Relaxed structures from a DFT study of Si on Ge's site at the 30° Shockley partial in Ge (Fd-3m)

They can include metastable forms and reference structures, such as a clean host or a free molecule. Learned potentials proposed many of the starting structures, and made any amorphous part.

The defect in the perfect supercell (Ge575Si), relaxed in r2SCAN:
576
Lattice="20.8635 -19.6703 0 20.8635 19.6703 0 0 0 16.0607" pbc="T T T"
Ge 20.864 -17.212 0
Ge 23.182 -16.392 0
Ge 16.227 -13.934 0
Ge 23.182 -13.933 0
Ge 18.545 -13.114 0
Ge 25.5 -13.113 0
Ge 11.591 -10.655 0
Ge 18.546 -10.655 0
Ge 25.501 -10.654 0
Ge 13.909 -9.835 0
Ge 20.864 -9.835 0
Ge 27.82 -9.834 0
Ge 13.909 -7.376 0
Ge 20.865 -7.376 0
Ge 9.272 -6.557 0
Ge 16.227 -6.556 0
Ge 23.183 -6.556 0
Ge 9.273 -4.098 0
Ge 16.227 -4.098 0
Ge 23.183 -4.098 0
Ge 30.137 -4.098 0
Ge 37.09 -4.098 -0.001
Ge 4.636 -3.278 0
Ge 11.591 -3.278 0
Ge 18.545 -3.278 0
Ge 25.5 -3.278 0
Ge 4.636 -0.82 0
Ge 11.591 -0.82 0
Ge 18.545 -0.819 0
Ge 25.5 -0.82 0
Ge 39.408 -0.82 0
Ge -0.001 0 0
Ge 6.954 0 0
Ge 13.909 0 0
Ge 20.864 0 0
Ge 27.818 0 0
Ge 34.772 -0.001 0
Ge 6.955 2.459 0
Ge 13.909 2.459 0
Ge 20.863 2.459 0
Ge 27.818 2.458 0
Ge 34.772 2.457 0
Ge 9.273 3.279 0
Ge 16.227 3.279 0
Ge 23.181 3.279 0
Ge 30.136 3.277 0
Ge 37.09 3.278 0
Ge 9.273 5.738 0
Ge 16.227 5.738 0
Ge 23.181 5.737 0
Ge 30.136 5.736 0
Ge 11.591 6.558 0
Ge 18.545 6.557 0
Ge 25.5 6.557 0
Ge 32.454 6.557 0
Ge 11.591 9.016 0
Ge 18.544 9.016 0
Ge 25.5 9.015 0
Ge 20.863 9.835 0
Ge 27.818 9.835 0
Ge 20.862 12.294 0
Ge 27.817 12.294 0
Ge 23.18 13.114 0
Ge 23.181 15.572 0
Ge 18.545 16.392 0
Ge 19.704 -16.392 2.008
Ge 19.705 -13.933 2.008
Ge 26.659 -13.933 2.008
Ge 15.068 -13.114 2.007
Ge 22.023 -13.113 2.008
Ge 15.069 -10.655 2.007
Ge 22.024 -10.655 2.007
Ge 28.978 -10.655 2.008
Ge 10.432 -9.835 2.008
Ge 17.387 -9.835 2.008
Ge 24.342 -9.835 2.007
Ge 10.432 -7.376 2.008
Ge 17.387 -7.376 2.007
Ge 24.345 -7.376 2.006
Ge 31.296 -7.376 2.008
Ge 12.75 -6.557 2.008
Ge 19.705 -6.556 2.008
Ge 26.665 -6.557 2.005
Ge 33.613 -6.556 1.999
Ge 5.795 -4.098 2.008
Ge 12.75 -4.098 2.008
Ge 19.705 -4.098 2.008
Ge 26.66 -4.098 2.007
Ge 33.613 -4.099 2.007
Ge 8.113 -3.278 2.008
Ge 15.068 -3.278 2.008
Ge 22.023 -3.278 2.007
Ge 28.978 -3.279 2.008
Ge 35.931 -3.279 2.007
Ge 1.159 -0.82 2.008
Ge 8.114 -0.82 2.008
Ge 15.068 -0.82 2.008
Ge 22.023 -0.82 2.008
Ge 28.978 -0.82 2.007
Ge 35.932 -0.82 2.007
Ge 3.477 0 2.008
Ge 10.431 0.001 2.008
Ge 17.386 0.001 2.008
Ge 24.341 0 2.007
Ge 31.297 -0.005 2.005
Ge 38.249 0 2.008
Ge 3.477 2.459 2.008
Ge 10.432 2.459 2.008
Ge 17.386 2.459 2.008
Ge 24.341 2.459 2.008
Ge 31.296 2.455 2.006
Ge 38.25 2.458 2.008
Ge 5.795 3.279 2.008
Ge 12.75 3.279 2.008
Ge 19.704 3.279 2.008
Ge 26.659 3.278 2.007
Ge 33.613 3.277 2.007
Ge 12.75 5.738 2.008
Ge 19.704 5.737 2.008
Ge 26.659 5.737 2.008
Ge 33.614 5.736 2.007
Ge 8.114 6.557 2.008
Ge 15.066 6.562 2.005
Ge 22.022 6.557 2.008
Ge 28.977 6.556 2.008
Ge 15.065 9.022 2.004
Ge 22.022 9.016 2.008
Ge 28.977 9.015 2.008
Ge 10.432 9.836 2.007
Ge 17.384 9.836 2.007
Ge 24.34 9.835 2.008
Ge 17.378 12.294 2.004
Ge 24.34 12.294 2.008
Ge 19.698 13.114 2.005
Ge 26.658 13.113 2.008
Ge 19.703 15.572 2.007
Ge 22.022 16.392 2.008
Ge 20.864 -17.212 4.015
Ge 23.181 -16.392 4.015
Ge 16.228 -13.933 4.015
Ge 23.182 -13.933 4.015
Ge 18.546 -13.113 4.015
Ge 25.5 -13.113 4.015
Ge 11.591 -10.655 4.015
Ge 18.546 -10.655 4.015
Ge 25.501 -10.655 4.015
Ge 13.909 -9.835 4.015
Ge 20.864 -9.835 4.015
Ge 27.819 -9.835 4.015
Ge 13.909 -7.377 4.015
Ge 20.866 -7.376 4.015
Ge 27.819 -7.377 4.015
Ge 9.272 -6.557 4.016
Ge 16.228 -6.557 4.015
Ge 23.184 -6.556 4.014
Ge 30.137 -6.556 4.016
Ge 9.273 -4.098 4.015
Ge 16.227 -4.098 4.015
Ge 23.183 -4.098 4.015
Ge 30.137 -4.098 4.016
Ge 37.09 -4.098 4.015
Ge 4.636 -3.278 4.015
Ge 11.591 -3.278 4.015
Ge 18.546 -3.278 4.015
Ge 25.501 -3.279 4.015
Ge 32.455 -3.279 4.016
Ge 4.636 -0.82 4.015
Ge 11.591 -0.82 4.015
Ge 18.545 -0.819 4.015
Ge 25.5 -0.82 4.015
Ge 32.455 -0.821 4.015
Ge 39.409 -0.82 4.015
Ge 0 0 4.015
Ge 6.954 0 4.015
Ge 13.909 0.001 4.015
Ge 20.864 0 4.015
Ge 27.819 0 4.015
Ge 34.773 0 4.015
Ge 6.954 2.459 4.015
Ge 13.909 2.459 4.015
Ge 20.863 2.459 4.015
Ge 27.818 2.458 4.015
Ge 34.773 2.458 4.015
Ge 9.272 3.279 4.015
Ge 16.226 3.281 4.015
Ge 23.181 3.279 4.015
Ge 30.137 3.276 4.014
Ge 37.091 3.278 4.015
Ge 9.273 5.737 4.015
Ge 16.226 5.74 4.014
Ge 23.181 5.737 4.016
Ge 30.137 5.735 4.015
Ge 11.591 6.557 4.015
Ge 18.544 6.558 4.015
Ge 25.499 6.557 4.015
Ge 32.455 6.556 4.015
Ge 11.591 9.016 4.015
Ge 18.544 9.016 4.015
Ge 25.499 9.015 4.015
Ge 13.908 9.836 4.015
Ge 20.862 9.836 4.015
Ge 27.818 9.835 4.015
Ge 13.908 12.294 4.011
Ge 20.859 12.294 4.014
Ge 27.817 12.293 4.016
Ge 16.226 13.114 4.015
Ge 23.178 13.114 4.014
Ge 23.181 15.572 4.015
Ge 18.545 16.392 4.015
Ge 19.704 -16.392 6.023
Ge 19.705 -13.933 6.023
Ge 26.659 -13.933 6.023
Ge 15.068 -13.113 6.023
Ge 22.023 -13.113 6.023
Ge 15.069 -10.655 6.023
Ge 22.023 -10.655 6.023
Ge 28.977 -10.655 6.023
Ge 10.432 -9.835 6.023
Ge 17.387 -9.835 6.023
Ge 24.341 -9.835 6.023
Ge 10.432 -7.377 6.023
Ge 17.388 -7.376 6.023
Ge 24.342 -7.376 6.023
Ge 31.296 -7.376 6.023
Ge 12.75 -6.557 6.023
Ge 19.706 -6.556 6.023
Ge 26.66 -6.557 6.023
Ge 33.614 -6.557 6.023
Ge 5.795 -4.098 6.023
Ge 12.75 -4.098 6.023
Ge 19.705 -4.098 6.023
Ge 26.66 -4.098 6.023
Ge 33.614 -4.099 6.023
Ge 8.113 -3.278 6.023
Ge 15.068 -3.278 6.023
Ge 22.023 -3.278 6.023
Ge 28.977 -3.278 6.023
Ge 35.931 -3.278 6.023
Ge 1.159 -0.82 6.023
Ge 8.113 -0.82 6.023
Ge 15.068 -0.819 6.023
Ge 22.023 -0.82 6.023
Ge 28.977 -0.82 6.023
Ge 35.932 -0.82 6.023
Ge 3.477 0 6.023
Ge 10.431 0 6.023
Ge 17.386 0.002 6.023
Ge 24.341 0 6.023
Ge 31.295 0 6.023
Ge 38.249 0 6.023
Ge 3.477 2.459 6.023
Ge 10.432 2.459 6.023
Ge 17.385 2.461 6.023
Ge 24.341 2.459 6.023
Ge 31.296 2.458 6.023
Ge 38.25 2.459 6.023
Ge 5.795 3.279 6.023
Ge 12.75 3.279 6.023
Ge 19.704 3.279 6.023
Ge 26.659 3.278 6.023
Ge 33.614 3.278 6.023
Ge 12.75 5.737 6.023
Ge 19.703 5.738 6.023
Ge 26.659 5.737 6.023
Ge 33.614 5.737 6.023
Ge 8.114 6.557 6.023
Ge 15.067 6.558 6.023
Ge 22.022 6.558 6.023
Ge 28.978 6.555 6.023
Ge 15.067 9.016 6.023
Ge 22.021 9.016 6.023
Ge 28.977 9.014 6.023
Ge 10.432 9.835 6.023
Ge 17.385 9.835 6.023
Ge 24.339 9.835 6.023
Ge 17.385 12.294 6.023
Ge 24.338 12.294 6.023
Ge 19.702 13.114 6.023
Ge 26.657 13.113 6.023
Ge 19.704 15.572 6.023
Ge 22.022 16.392 6.023
Ge 20.864 -17.212 8.03
Ge 23.181 -16.392 8.031
Ge 16.228 -13.933 8.03
Ge 23.182 -13.933 8.03
Ge 18.546 -13.113 8.03
Ge 25.5 -13.113 8.03
Ge 11.591 -10.655 8.03
Ge 18.546 -10.655 8.03
Ge 25.501 -10.655 8.03
Ge 13.909 -9.835 8.03
Ge 20.864 -9.835 8.031
Ge 27.819 -9.835 8.031
Ge 13.909 -7.376 8.03
Ge 20.866 -7.376 8.031
Ge 27.819 -7.376 8.031
Ge 9.272 -6.557 8.03
Ge 16.228 -6.557 8.03
Ge 23.184 -6.556 8.031
Ge 30.137 -6.556 8.03
Ge 9.273 -4.098 8.03
Ge 16.227 -4.098 8.03
Ge 23.183 -4.098 8.03
Ge 30.137 -4.098 8.03
Ge 37.09 -4.098 8.031
Ge 4.635 -3.278 8.03
Ge 11.591 -3.278 8.03
Ge 18.545 -3.278 8.03
Ge 25.5 -3.279 8.03
Ge 32.455 -3.279 8.03
Ge 4.636 -0.82 8.031
Ge 11.591 -0.819 8.03
Ge 18.545 -0.819 8.03
Ge 25.5 -0.82 8.03
Ge 32.455 -0.82 8.03
Ge 39.409 -0.82 8.03
Ge 0 0 8.031
Ge 6.954 0 8.031
Ge 13.909 0.001 8.03
Ge 20.864 0 8.03
Ge 27.818 0 8.03
Ge 34.773 0 8.03
Ge 6.954 2.459 8.03
Ge 13.909 2.459 8.031
Ge 20.863 2.459 8.03
Ge 27.818 2.458 8.03
Ge 34.773 2.458 8.03
Ge 9.272 3.279 8.031
Ge 16.226 3.281 8.031
Ge 23.181 3.279 8.03
Ge 30.137 3.276 8.031
Ge 37.091 3.278 8.03
Ge 9.273 5.737 8.031
Ge 16.226 5.74 8.032
Ge 23.181 5.737 8.03
Ge 30.137 5.735 8.031
Ge 11.591 6.557 8.031
Ge 18.544 6.558 8.031
Ge 25.499 6.557 8.03
Ge 32.455 6.556 8.03
Ge 11.591 9.016 8.031
Ge 18.544 9.016 8.031
Ge 25.499 9.015 8.03
Ge 13.908 9.836 8.031
Ge 20.862 9.836 8.031
Ge 27.818 9.835 8.03
Ge 13.908 12.294 8.036
Ge 20.859 12.294 8.033
Ge 27.817 12.293 8.03
Ge 16.226 13.114 8.031
Ge 23.178 13.114 8.031
Ge 23.181 15.572 8.031
Ge 18.544 16.392 8.031
Ge 19.704 -16.392 10.038
Ge 19.705 -13.933 10.038
Ge 26.659 -13.933 10.038
Ge 15.068 -13.114 10.038
Ge 22.023 -13.113 10.038
Ge 15.068 -10.655 10.038
Ge 22.024 -10.655 10.038
Ge 28.978 -10.654 10.038
Ge 10.432 -9.835 10.038
Ge 17.387 -9.835 10.038
Ge 24.342 -9.835 10.038
Ge 10.432 -7.376 10.038
Ge 17.387 -7.376 10.038
Ge 24.345 -7.376 10.039
Ge 31.296 -7.375 10.039
Ge 12.75 -6.556 10.038
Ge 19.705 -6.556 10.038
Ge 26.665 -6.557 10.041
Ge 33.613 -6.556 10.048
Ge 5.795 -4.098 10.038
Ge 12.75 -4.098 10.038
Ge 19.705 -4.098 10.038
Ge 26.66 -4.098 10.038
Ge 33.613 -4.098 10.039
Ge 8.113 -3.278 10.038
Ge 15.068 -3.278 10.038
Ge 22.023 -3.278 10.038
Ge 28.977 -3.278 10.038
Ge 35.931 -3.279 10.039
Ge 1.159 -0.82 10.038
Ge 8.114 -0.82 10.038
Ge 15.068 -0.82 10.038
Ge 22.023 -0.82 10.038
Ge 28.978 -0.82 10.038
Ge 35.931 -0.82 10.038
Ge 3.477 0 10.038
Ge 10.431 0.001 10.038
Ge 17.386 0.001 10.038
Ge 24.341 0 10.038
Ge 31.297 -0.005 10.041
Ge 38.249 0 10.038
Ge 3.477 2.459 10.038
Ge 10.432 2.459 10.038
Ge 17.386 2.459 10.038
Ge 24.341 2.459 10.038
Ge 31.297 2.455 10.039
Ge 38.25 2.458 10.038
Ge 5.795 3.279 10.038
Ge 12.75 3.279 10.038
Ge 19.704 3.279 10.038
Ge 26.659 3.279 10.038
Ge 33.613 3.278 10.038
Ge 12.75 5.738 10.039
Ge 19.704 5.737 10.038
Ge 26.659 5.737 10.038
Ge 33.614 5.736 10.038
Ge 8.114 6.557 10.038
Ge 15.066 6.562 10.041
Ge 22.022 6.557 10.038
Ge 28.977 6.557 10.038
Ge 15.065 9.022 10.043
Ge 22.022 9.016 10.038
Ge 28.977 9.015 10.038
Ge 10.432 9.836 10.039
Ge 17.384 9.836 10.039
Ge 24.34 9.835 10.038
Ge 17.378 12.294 10.042
Ge 24.34 12.294 10.038
Ge 19.698 13.114 10.041
Ge 26.658 13.113 10.038
Ge 19.703 15.572 10.038
Ge 22.022 16.392 10.038
Ge 20.864 -17.212 12.046
Ge 23.182 -16.392 12.046
Ge 16.227 -13.934 12.046
Ge 23.182 -13.933 12.046
Ge 18.545 -13.114 12.046
Ge 25.5 -13.113 12.046
Ge 11.591 -10.655 12.046
Ge 18.546 -10.655 12.046
Ge 25.501 -10.654 12.046
Ge 13.909 -9.835 12.046
Ge 20.864 -9.835 12.046
Ge 27.82 -9.834 12.046
Ge 13.909 -7.376 12.046
Ge 20.865 -7.376 12.046
Ge 27.826 -7.376 12.05
Ge 9.272 -6.557 12.046
Ge 16.227 -6.556 12.046
Ge 23.183 -6.556 12.046
Ge 9.273 -4.098 12.046
Ge 16.227 -4.098 12.046
Ge 23.182 -4.098 12.046
Ge 30.137 -4.098 12.045
Ge 37.09 -4.098 12.046
Ge 4.636 -3.278 12.046
Ge 11.591 -3.278 12.046
Ge 18.545 -3.278 12.046
Ge 25.5 -3.278 12.046
Ge 4.636 -0.82 12.046
Ge 11.591 -0.82 12.046
Ge 18.545 -0.819 12.046
Ge 25.5 -0.82 12.046
Ge 32.457 -0.827 12.049
Ge 39.408 -0.82 12.046
Ge -0.001 0 12.046
Ge 6.954 0 12.046
Ge 13.909 0 12.046
Ge 20.864 0 12.046
Ge 27.818 0 12.046
Ge 34.772 -0.001 12.046
Ge 6.955 2.459 12.046
Ge 13.909 2.459 12.046
Ge 20.863 2.459 12.046
Ge 27.818 2.458 12.046
Ge 34.772 2.457 12.046
Ge 9.273 3.279 12.046
Ge 16.227 3.279 12.045
Ge 23.181 3.279 12.046
Ge 30.136 3.278 12.046
Ge 37.09 3.278 12.046
Ge 9.273 5.738 12.046
Ge 16.227 5.738 12.046
Ge 23.182 5.737 12.046
Ge 30.136 5.736 12.046
Ge 11.591 6.558 12.046
Ge 18.545 6.557 12.046
Ge 25.5 6.557 12.046
Ge 32.454 6.557 12.046
Ge 11.591 9.016 12.047
Ge 18.544 9.016 12.046
Ge 25.5 9.015 12.046
Ge 20.863 9.835 12.046
Ge 27.818 9.835 12.046
Ge 20.862 12.294 12.046
Ge 27.817 12.294 12.046
Ge 23.18 13.114 12.046
Ge 23.181 15.572 12.046
Ge 18.545 16.392 12.046
Ge 30.147 -6.556 12.051
Ge 32.458 -3.288 12.051
Ge 13.905 9.845 12.052
Ge 13.889 12.308 12.079
Ge 16.217 13.114 12.052
Ge 19.703 -16.394 14.053
Ge 19.704 -13.935 14.053
Ge 26.662 -13.93 14.053
Ge 15.068 -13.113 14.053
Ge 22.022 -13.114 14.053
Ge 15.068 -10.655 14.053
Ge 22.023 -10.655 14.053
Ge 28.983 -10.648 14.053
Ge 10.432 -9.835 14.053
Ge 17.386 -9.835 14.053
Ge 24.341 -9.835 14.053
Ge 10.432 -7.377 14.053
Ge 17.387 -7.376 14.053
Ge 24.343 -7.377 14.053
Ge 31.335 -7.363 14.053
Ge 12.75 -6.556 14.053
Ge 19.705 -6.556 14.053
Ge 26.661 -6.556 14.053
Si 33.613 -6.557 14.053
Ge 5.795 -4.098 14.053
Ge 12.75 -4.098 14.053
Ge 19.705 -4.098 14.053
Ge 26.66 -4.098 14.053
Ge 33.613 -4.14 14.053
Ge 8.113 -3.278 14.053
Ge 15.068 -3.278 14.053
Ge 22.023 -3.278 14.053
Ge 28.978 -3.279 14.053
Ge 35.925 -3.287 14.053
Ge 1.159 -0.819 14.053
Ge 8.114 -0.82 14.053
Ge 15.068 -0.819 14.053
Ge 22.023 -0.82 14.053
Ge 28.977 -0.82 14.053
Ge 35.927 -0.827 14.053
Ge 3.477 0.001 14.053
Ge 10.431 0 14.053
Ge 17.386 0.001 14.053
Ge 24.341 0 14.053
Ge 31.296 -0.001 14.053
Ge 38.246 -0.005 14.053
Ge 3.478 2.46 14.053
Ge 10.432 2.459 14.053
Ge 17.386 2.459 14.053
Ge 24.341 2.459 14.053
Ge 31.296 2.457 14.053
Ge 38.248 2.455 14.053
Ge 5.796 3.28 14.053
Ge 12.75 3.279 14.053
Ge 19.704 3.279 14.053
Ge 26.659 3.278 14.053
Ge 33.613 3.278 14.053
Ge 12.75 5.737 14.053
Ge 19.704 5.737 14.053
Ge 26.659 5.737 14.053
Ge 33.614 5.737 14.053
Ge 8.117 6.562 14.053
Ge 15.067 6.558 14.053
Ge 22.022 6.557 14.053
Ge 28.977 6.556 14.053
Ge 15.067 9.016 14.054
Ge 22.022 9.015 14.053
Ge 28.977 9.015 14.053
Ge 10.439 9.845 14.054
Ge 17.385 9.836 14.053
Ge 24.34 9.835 14.053
Ge 17.385 12.295 14.054
Ge 24.34 12.294 14.053
Ge 19.703 13.114 14.053
Ge 26.658 13.113 14.053
Ge 19.704 15.572 14.053
Ge 22.022 16.392 14.053
Ge 13.889 12.308 16.028
Ge 27.826 -7.376 16.057
Ge 30.146 -6.556 16.056
Ge 32.458 -3.288 16.055
Ge 32.457 -0.827 16.057
Ge 13.905 9.845 16.056
Ge 16.217 13.114 16.055
